Relaxed point defects in As2Se3 (P21/c)

Each is one defect in a periodic cell, named by the atoms that it adds and removes. Nearby atoms may have rearranged, and its site needn't be the most stable one. Unless it was free, the lattice is the bulk crystal's, which may come from another functional.

One interstitial As atom (As25Se36, charge +1), loosely relaxed in r2SCAN+rVV10:
61
Lattice="0 10.0007 0 0.1046 0 12.0851 12.9803 0 0.0072" pbc="T T T"
As 8.07 6.693 0.166
As 12.292 6.674 0.173
As 3.552 6.507 0.33
As 3.145 8.917 0.728
Se 5.386 9.482 1.065
Se 8.815 8.75 1.187
Se 12.837 8.719 1.288
Se 6.335 2.608 1.44
Se 10.566 1.98 1.45
Se 1.959 2.056 1.463
Se 1.916 5.708 1.905
Se 10.821 5.781 1.903
Se 6.496 6.025 1.904
As 1.456 7.846 2.906
As 10.302 7.913 2.92
As 6.302 8.189 2.921
As 0.468 2.962 3.187
As 9.209 3.016 3.198
As 4.794 3.251 3.208
Se 4.268 1.035 4.066
Se 12.925 0.812 4.168
Se 8.543 0.905 4.15
Se 4.592 7.305 4.459
Se 8.877 6.916 4.648
Se 0.167 6.941 4.75
Se 10.789 3.722 4.888
Se 1.977 3.779 4.892
Se 6.416 3.88 4.882
As 2.756 1.721 5.839
As 11.408 1.642 5.897
As 7.05 1.786 5.864
As 10.296 8.189 6.201
As 5.987 8.38 6.162
As 1.653 8.205 6.254
Se 10.959 6.131 7.249
Se 6.464 6.253 7.22
Se 2.44 6.156 7.253
Se 12.816 2.847 7.505
Se 4.123 2.948 7.474
Se 8.495 2.965 7.47
Se 8.787 9.011 7.924
Se 4.473 9.141 7.928
Se 0.145 9.013 7.971
As 4.158 6.907 8.787
As 8.154 6.899 8.883
As 12.485 6.892 8.949
As 11.409 1.846 9.232
As 2.718 1.933 9.193
As 7.071 1.98 9.19
Se 2.051 4.035 10.149
Se 6.494 4.145 10.117
Se 10.865 3.995 10.184
Se 2.513 7.843 10.646
Se 6.803 7.936 10.635
Se 11.026 7.895 10.626
Se 12.969 1.082 10.931
Se 8.59 1.207 10.909
Se 4.366 1.277 10.863
As 4.92 3.42 11.835
As 0.598 3.173 11.914
As 9.326 3.248 11.917
